Relaxed structures: amorphous Si87Ca13 oxynitride with 43% N

A learned potential made each cell by melting and quenching, and DFT then relaxed it at 0 K.

A cell of the glass, with its volume free (Ca5N26O34Si34), relaxed in r2SCAN+rVV10:
99
Lattice="10.6959 0 0 0 10.6959 0 0 0 10.6959" pbc="T T T"
O 10.053 10.601 0.048
Si 8.437 10.593 0.225
O 8.579 3.528 0.383
Si 8.118 7.7 0.478
O 7.532 1.187 0.604
Ca 4.028 10.408 0.585
Ca 0.795 7.852 0.708
N 1.669 3.064 1.076
Si 7.366 2.804 1.193
N 6.036 3.829 1.152
N 3.498 5.2 1.199
O 0.544 5.535 1.226
O 1.635 0.458 1.264
N 8.254 9.244 1.383
O 8.767 6.52 1.469
Si 1.947 4.658 1.755
Si 1.166 1.772 2.073
Si 4.89 4.549 2.148
Si 9.852 5.616 2.226
O 10.254 1.538 2.268
N 7.768 2.49 2.837
N 3.682 9.771 2.826
O 5.584 0.955 2.851
N 9.863 4.126 3.028
Si 8.58 9.491 3.05
O 4.16 3.41 3.101
Si 9.385 2.554 3.196
O 1.633 8.074 3.228
O 5.425 5.676 3.339
O 1.829 1.948 3.515
N 1.846 4.594 3.481
Si 6.898 1.419 3.723
N 10.365 6.351 3.677
Si 4.51 0.124 3.78
Si 2.987 8.729 3.923
N 9.882 9.06 3.91
Si 2.81 3.215 3.966
N 7.674 10.516 4.008
Si 0.276 4.823 4.174
Si 0.279 7.824 4.151
O 3.927 7.515 4.494
O 3.9 1.342 4.681
O 9.647 2.049 4.728
Si 5.218 6.548 4.721
O 5.25 9.951 4.993
O 2.412 9.632 5.215
O 6.587 7.429 5.257
N 6.69 1.578 5.42
Si 6.664 10.55 5.466
N 2.872 3.298 5.648
O 0.744 7.629 5.692
N 0.13 4.216 5.754
Ca 9.701 10.653 5.806
O 4.886 5.59 6.027
Si 9.565 3.016 6.126
Si 3.763 1.919 6.194
O 8.053 3.565 6.219
Si 1.685 4.121 6.532
Si 7.092 7.962 6.766
Si 2.359 9.956 6.818
Si 6.698 2.759 6.903
O 2.083 5.652 6.947
N 7.222 9.762 6.862
Si 1.434 7.154 7.081
O 0.878 0.012 7.158
N 3.28 0.62 7.269
N 9.905 1.939 7.334
N 4.992 2.351 7.266
O 8.597 7.549 7.261
Si 5.402 5.607 7.587
N 2.501 8.413 7.594
O 1.526 3.02 7.705
O 6.4 4.325 7.757
N 6.026 7.234 7.832
Si 0.714 1.573 7.887
O 7.352 1.66 8.014
O 0.236 7.07 8.146
Si 7.014 0.103 8.304
Si 4.381 1.272 8.495
Si 9.394 6.91 8.555
O 5.483 0.085 8.846
O 9.037 5.409 8.941
N 4.689 5.769 9.209
Si 2.721 8.308 9.327
Si 5.481 7.356 9.466
O 7.911 10.109 9.454
N 1.042 1.596 9.58
O 2.417 4.189 9.653
O 4.353 8.534 9.721
Ca 10.334 3.811 9.793
N 3.782 1.729 9.99
Ca 7.037 4.873 9.977
N 2.277 6.861 10.018
O 9.307 7.79 9.994
N 1.875 9.523 10.096
Si 2.4 2.626 10.204
Si 3.265 5.528 10.161
Si 0.953 0.131 10.476
N 6.653 7.248 10.626

A cell of the glass, with its volume free (Ca5N26O34Si34), relaxed in r2SCAN+rVV10:
99
Lattice="10.9093 0 0 0 10.9093 0 0 0 10.9093" pbc="T T T"
N 1.713 4.253 0.154
N 10.26 1.742 0.334
N 6.127 4.557 0.309
Si 6.52 1.137 0.45
Si 6.9 6.098 0.535
O 9.893 8.817 0.633
O 1.279 10.715 0.571
N 7.969 2.465 0.758
Si 2.855 10.362 0.778
O 10.77 6.21 0.886
O 2.803 8.777 0.881
N 3.944 3.208 1.44
N 8.272 5.277 1.419
Si 7.261 3.894 1.504
Si 9.169 1.356 1.673
Si 2.491 4.092 1.692
N 6.305 7.16 1.716
O 3.301 0.354 2.025
N 5.954 1.141 2.024
Si 9.612 6.137 2.035
Ca 4.091 7.641 2.102
Si 9.57 9.272 2.093
N 8.842 10.771 2.347
Si 5.078 2.443 2.592
N 2.677 5.612 2.625
N 8.88 7.62 2.728
O 9.606 2.445 2.827
N 1.222 3.583 2.767
N 6.306 3.684 2.906
O 0.732 0.82 2.971
Si 7.156 7.31 3.181
Si 0.24 2.343 3.396
N 10.879 8.975 3.353
Si 1.174 5.123 3.518
N 10.623 5.991 3.478
Si 3.569 0.337 3.611
Ca 6.919 10.713 3.842
O 4.647 9.999 3.875
Si 0.678 10.416 3.981
N 4.26 1.898 4.061
Si 10.097 7.586 4.054
Si 6.244 4.604 4.332
Si 3.324 5.969 4.268
N 7.287 5.927 4.391
N 3.425 7.596 4.415
N 6.968 8.426 4.472
N 2.336 10.355 4.493
O 4.682 5.152 4.626
Si 3.584 9.142 4.912
N 0.246 2.529 5.039
O 1.997 5.205 4.981
O 10.449 10.811 5.094
O 6.293 3.405 5.475
Si 7.594 7.244 5.538
Si 5.031 2.334 5.606
N 9.377 7.489 5.628
Si 10.279 1.368 5.792
O 5.625 0.857 6.104
O 8.728 1.85 6.18
Ca 1.904 3.231 6.314
O 4.141 9.508 6.391
O 4.067 3.113 6.606
O 0.698 6.571 6.999
O 7.038 6.923 7.106
Si 10.264 7.449 7.097
Si 4.879 10.724 7.157
N 10.617 0.977 7.44
O 10.67 8.972 7.536
Ca 4.816 4.989 7.627
Si 8.943 1.415 7.757
O 3.812 0.834 7.856
O 3.182 6.308 7.921
O 8.004 0.179 8.007
Si 1.671 5.862 8.133
Si 0.227 10.409 8.083
N 1.478 4.187 8.306
O 9.332 6.785 8.266
O 5.751 10.051 8.292
O 1.841 10.228 8.376
Si 7.81 7.25 8.573
O 8.738 2.521 8.923
O 7.869 8.781 8.906
Si 2.827 0.461 9.05
Si 7.167 10.224 9.114
Si 2.196 3.439 9.603
O 3.863 3.779 9.61
O 0.917 6.384 9.568
O 10.621 10.613 9.611
N 1.808 1.72 9.66
O 7.142 6.506 9.853
O 9.965 4.293 10.261
O 3.635 10.771 10.32
O 5.566 2.09 10.407
Si 9.243 2.845 10.429
Si 0.523 0.843 10.5
Si 0.365 5.209 10.608
Ca 0.784 8.46 10.596
N 7.15 10.753 10.64
Si 4.858 3.463 10.879

A cell of the glass, with its volume free (Ca5N26O34Si34), relaxed in r2SCAN+rVV10:
99
Lattice="10.9189 0 0 0 10.9189 0 0 0 10.9189" pbc="T T T"
Si 2.072 6.201 0
O 7.344 0.91 0.065
Si 5.482 4.107 0.258
O 4.31 8.757 0.358
N 8.014 9.187 0.641
O 2.129 10.011 0.611
O 2.096 7.479 0.94
Si 0.557 10.166 0.89
N 6.984 3.983 1.004
O 1.683 4.985 0.977
O 4.208 4.018 1.256
Si 3.004 8.806 1.257
Si 7.397 10.738 1.287
Si 2.228 1.725 1.442
Ca 7.656 6.393 1.397
O 0.736 0.809 1.748
O 3.618 0.967 1.653
N 10.835 8.995 1.846
O 9.814 2.616 1.902
Si 2.871 4.479 2.021
O 9.46 5.225 2.135
Si 9.216 9.249 2.073
N 5.904 10.416 2.075
N 8.868 0.067 2.255
O 2.184 3.02 2.431
N 5.848 7.305 2.371
O 5.875 2.11 2.544
Si 6.724 3.478 2.604
Si 4.913 0.816 2.685
Si 10.107 1.185 2.691
Si 5.463 8.874 2.85
N 3.564 8.776 2.861
Si 9.523 3.875 2.985
N 3.403 5.781 2.953
Si 5.138 6.152 3.375
N 8.709 8.294 3.364
N 6.146 4.815 3.578
Ca 10.408 6.728 3.569
N 8.073 3.324 3.724
Si 3.137 7.332 3.726
O 0.018 3.975 3.826
O 4.353 0.653 4.131
N 10.642 1.332 4.284
N 6.235 9.104 4.434
O 1.672 7.337 4.452
Si 7.859 8.793 4.7
Si 7.388 4.579 4.784
N 4.446 7.049 4.777
Si 0.285 2.777 4.954
N 8.703 5.513 5.18
Si 5.314 8.284 5.647
O 1.821 2.579 5.688
Ca 0.055 10.345 5.691
O 10.883 6.508 5.904
Si 1.567 6.677 5.996
Ca 3.708 0.748 6.08
N 8.696 9.261 6.061
O 6.421 4.502 6.153
O 6.521 7.268 6.247
Si 9.861 5.242 6.329
N 10.74 3.738 6.36
N 2.268 5.229 6.61
N 4.528 9.377 6.588
O 2.022 10.252 6.651
Si 1.472 3.763 6.858
Si 6.202 5.856 7.028
N 2.316 7.614 7.148
Si 3.032 9.145 7.288
Si 8.85 9.341 7.701
O 9.683 5.54 7.924
N 4.725 6.133 7.923
Si 3.021 6.197 7.897
O 10.163 10.324 7.9
O 1.869 3.348 8.375
O 3.681 1.529 8.54
N 7.103 5.863 8.487
O 6.529 1.559 8.553
O 1.073 0.966 8.691
N 8.762 8.064 8.839
Si 8.68 6.332 8.905
O 3.342 9.241 8.926
O 7.796 10.247 8.896
Si 10.504 0.504 9.11
Si 2.207 1.989 9.159
N 9.306 1.668 9.254
Si 5.732 6.532 9.275
Si 7.813 0.98 9.401
Si 5.112 1.483 9.372
N 2.449 5.989 9.427
N 6.039 8.249 9.555
Si 4.676 9.325 9.823
Si 7.64 8.827 9.92
O 5.105 10.893 9.983
O 5.102 2.87 10.177
O 8.917 5.923 10.432
O 10.668 10.548 10.475
O 5.383 5.647 10.587
O 2.131 2.123 10.776
Ca 9.121 3.72 10.828

A cell of the glass, with its volume free (Ca5N26O36Si35), relaxed in r2SCAN+rVV10:
102
Lattice="11.1186 0 0 0 11.1186 0 0 0 11.1186" pbc="T T T"
Si 10.35 2.089 0.073
Si 5.967 6.979 0.191
Si 0.804 4.947 0.27
Si 4.341 1.337 0.418
O 2.405 4.85 0.54
O 4.526 2.891 0.649
N 4.846 5.745 0.617
O 0.571 1.33 0.676
Si 3.218 6.274 0.761
O 7.438 6.379 0.777
O 5.424 0.209 0.941
O 3.025 0.651 1.028
N 9.138 1.4 1.073
Si 7.367 4.783 1.212
N 5.706 8.373 1.187
O 8.894 4.281 1.403
Si 0.497 9.432 1.393
O 9.983 9.756 1.363
O 7.618 10.231 1.623
Si 6.025 10.05 1.707
Si 1.652 0.932 1.808
N 0.188 5.459 1.824
Si 9.033 10.972 1.824
Ca 9.073 7.603 1.93
O 1.157 10.594 2.347
O 0.309 8.071 2.354
N 2.682 6.672 2.509
O 6.505 4.656 2.598
Si 10.007 4.659 2.578
Si 9.095 2.063 2.654
Si 0.984 6.633 2.817
Si 5.963 8.009 2.932
N 2.113 2.13 3.049
O 7.578 2.431 3.028
N 10.475 3.041 2.999
O 4.957 2.509 3.204
O 7.455 7.72 3.345
N 5.527 9.628 3.3
N 9.298 0.496 3.383
Si 6.347 3.339 3.566
N 9.241 5.69 3.639
O 3.589 0.107 3.7
Si 3.65 1.73 3.811
O 5.101 6.866 3.75
Si 0.752 2.603 3.991
Si 3.476 6.975 4.001
Si 4.265 9.918 4.402
N 0.607 6.408 4.513
O 3.339 8.553 4.508
O 0.399 1.166 4.786
Si 9.938 0.812 4.897
Ca 7.202 6.198 5.009
Si 10.063 6.243 4.981
N 0.89 3.762 5.248
N 6.644 3.777 5.175
O 3.066 5.847 5.154
O 4.013 1.921 5.405
N 9.377 2.316 5.572
Si 1.504 5.445 5.668
N 6.891 1.129 5.841
O 9.351 7.379 5.812
O 9.442 10.719 5.88
Si 7.69 2.687 5.953
N 4.751 10.404 5.984
Si 5.146 0.968 6.137
Si 10.604 3.43 6.232
O 9.593 4.826 6.174
Si 7.944 11.076 6.524
O 7.225 9.664 6.592
N 1.028 5.667 7.219
Si 5.671 9.509 7.212
O 5.655 7.886 7.28
Ca 5.334 4.141 7.429
N 7.149 5.786 7.486
Ca 9.768 8.817 7.463
O 5.006 1.633 7.625
O 11.037 3.018 7.741
N 7.891 3.191 7.651
Si 8.51 4.87 7.668
O 8.419 0.474 7.986
Si 6.862 7.245 8.311
Si 0.21 6.172 8.568
O 8.172 8.078 8.625
O 0.472 7.878 8.664
N 5.382 10.217 8.69
Si 8.104 1.864 8.805
N 9.796 5.138 8.754
Si 5.393 0.73 8.955
Si 10.413 3.577 9.177
O 4.622 4.151 9.398
O 6.708 1.5 9.574
N 9.469 2.235 9.705
O 6.02 7.149 9.73
O 4.15 0.985 9.977
N 0.544 6.184 10.274
Si 1.281 7.76 10.254
Ca 3.624 9.605 10.444
N 0.054 3.577 10.733
N 2.907 7.448 10.718
Si 5.062 4.202 10.899
N 1.037 9.264 10.975
O 6.712 4.012 11.087

A cell of the glass, with its volume free (Ca5N26O34Si34), relaxed in r2SCAN+rVV10:
99
Lattice="10.6589 0 0 0 10.6589 0 0 0 10.6589" pbc="T T T"
N 4.892 0.03 0.036
N 7.436 9.98 0.059
N 6.561 2.146 0.249
Ca 1.515 6.441 0.31
Si 4.088 9.201 0.299
Si 3.464 0.927 0.384
O 1.483 3.233 0.505
Si 1.063 9.856 0.483
Si 6.392 0.49 0.768
Si 0.136 2.203 0.787
Ca 7.139 5.046 0.807
O 0.233 0.557 0.94
N 5.34 8.15 0.906
N 2.703 10.102 0.931
O 0.505 8.473 1.082
N 3.769 2.074 1.582
Si 5.457 2.517 1.636
O 9.699 3.122 1.572
O 10.301 5.801 1.589
Ca 9.23 7.771 1.93
N 5.52 4.109 2.071
O 6.115 1.079 2.299
Si 9.819 4.541 2.445
Si 5.454 7.637 2.566
N 6.965 6.895 2.651
O 1.227 1.948 2.779
N 4.075 6.582 2.935
O 8.273 4.704 2.986
Si 2.941 2.103 3.106
Si 4.555 4.859 3.22
N 3.1 3.888 3.592
N 5.401 8.981 3.644
N 0.158 4.13 3.742
O 9.216 1.891 3.789
Si 7.297 5.772 3.847
Si 0.085 2.441 3.856
O 7.634 10.486 3.936
N 3.286 0.822 4.112
O 1.658 6.278 4.08
Si 3.033 7.214 4.225
Si 1.694 4.653 4.285
Si 4.076 10.013 4.375
N 5.799 5.143 4.544
N 2.836 8.833 4.529
Si 8.332 0.997 4.793
Si 6.539 9.565 4.753
O 8.35 6.497 4.93
O 0.624 1.968 5.274
O 3.607 6.351 5.548
Ca 1.415 10.415 5.527
N 5.372 10.418 5.642
O 9.437 0.149 5.712
N 7.294 1.802 5.945
O 1.642 4.13 5.863
Si 5.066 5.757 5.936
O 7.585 8.911 5.88
O 8.028 4.462 6.184
Si 8.76 5.909 6.395
O 5.831 6.993 6.646
Si 8.862 9.581 6.622
Si 5.779 1.023 6.68
Si 0.892 2.869 6.714
O 10.385 6.107 6.702
O 10.17 8.662 6.691
Si 8.213 2.987 6.842
O 4.344 1.781 7.042
O 1.748 1.485 7.181
N 9.906 3.047 7.224
O 4.598 4.789 7.18
Ca 2.371 5.588 7.372
Si 0.202 7.473 7.555
N 1.81 7.778 7.617
N 8.145 6.628 7.84
O 3.158 10.144 7.819
Si 3.142 1.116 7.941
Si 6.519 7.095 8.097
O 8.516 10.041 8.118
O 1.499 3.672 8.235
N 6.26 0.819 8.368
N 7.796 3.019 8.516
Si 2.338 8.967 8.637
Si 4.678 4.864 8.845
Si 9.451 3.309 8.908
N 6.353 8.562 8.913
Si 7.116 10.108 8.951
O 5.893 5.934 9.129
O 10.412 7.127 9.128
Si 6.424 2.341 9.237
O 5.174 3.387 9.21
Si 8.935 6.436 9.371
O 3.288 5.328 9.466
O 1.123 9.705 9.481
N 2.823 1.623 9.558
Si 1.518 2.754 9.575
O 9.318 4.835 9.633
N 10.474 2.28 9.747
O 3.358 8.313 9.767
N 8.028 7.113 10.624
Si 6.793 8.299 10.594

A cell of the glass, with its volume free (Ca6N26O35Si34), relaxed in r2SCAN+rVV10:
101
Lattice="10.7119 0 0 0 10.7119 0 0 0 10.7119" pbc="T T T"
Ca 3.488 7.388 0.068
Si 8.97 4.524 0.171
O 7.082 9.035 0.263
O 7.864 0.874 0.447
O 9.337 3.008 0.403
O 10.181 5.556 0.385
Si 2.473 3.068 0.503
Si 6.568 10.581 0.527
N 2.646 1.285 0.636
Si 9.455 1.395 0.56
N 2.112 5.02 0.66
N 7.396 5.054 0.656
O 3.449 9.554 0.907
O 4.896 7.024 1.687
O 5.81 0.078 1.971
O 8.954 9.626 2.125
N 10.158 1.315 2.209
N 1.749 3.118 2.217
O 1.072 9.874 2.154
Si 1.917 4.793 2.318
Si 7.313 5.357 2.366
Si 2.635 9.487 2.351
Si 10.326 10.394 2.63
O 8.852 4.72 2.738
N 2.459 7.765 2.677
O 10.164 7.65 2.786
Si 3.894 6.753 2.866
N 7.412 7.057 2.931
O 3.383 5.203 2.952
Si 8.679 8.245 3.004
Si 0.609 2.241 3.172
O 6.361 4.43 3.275
N 0.793 5.633 3.258
Si 0.929 7.312 3.389
Si 5.22 10.501 3.47
N 3.467 10.393 3.585
Si 10.076 4.925 3.81
O 5.888 9.139 3.992
Ca 4.325 3.479 4.082
Si 6.199 7.565 4.09
O 10.381 10.263 4.245
N 10.499 3.352 4.34
O 4.702 6.937 4.265
O 5.88 0.964 4.445
N 1.417 1.508 4.537
Ca 7.865 2.789 4.508
O 8.362 8.874 4.504
O 0.909 7.93 4.87
O 9.426 5.894 4.988
Si 2.652 0.417 5.07
Si 9.105 10.128 5.264
N 2.437 4.075 5.376
Si 1.173 2.969 5.526
O 8.528 0.86 5.628
O 6.786 7.105 5.559
N 3.725 1.347 5.889
Si 8.064 6.172 5.909
Si 5.329 1.373 6.025
O 5.913 2.914 5.953
Si 0.753 8.805 6.206
N 2.027 9.935 6.323
N 7.677 4.633 6.405
O 4.884 5.127 6.393
Si 3.242 4.798 6.621
N 9.864 9.487 6.663
Si 6.161 4.212 6.962
O 2.74 6.311 7.009
N 0.569 2.852 7.148
O 8.741 6.936 7.18
O 6.134 0.94 7.38
Ca 9.876 4.805 7.402
Ca 4.995 7.358 7.534
N 0.549 7.727 7.523
O 4.434 9.824 7.537
Ca 9.764 0.99 7.753
Si 9.645 8.157 7.779
Si 2.839 9.758 7.856
N 3.25 3.777 8.014
N 6.828 9.189 8.25
Si 1.784 6.867 8.309
Si 1.579 3.547 8.384
O 2.927 8.2 8.444
Si 5.734 10.405 8.364
N 5.972 4.221 8.707
N 1.033 5.203 8.718
N 2.482 0.031 9.192
Si 4.29 4.333 9.271
O 8.548 4.704 9.261
O 4.166 5.946 9.335
O 9.105 8.299 9.304
O 6.826 6.829 9.365
Si 7.464 8.368 9.523
Si 7.002 5.235 9.674
N 1.395 2.782 9.859
N 5.291 0.141 10.032
O 1.36 7.197 10
N 10.43 0.65 10.111
Si 1.363 1.069 10.089
Si 0.932 5.659 10.379
Si 3.617 0.155 10.555
O 4.032 3.458 10.635
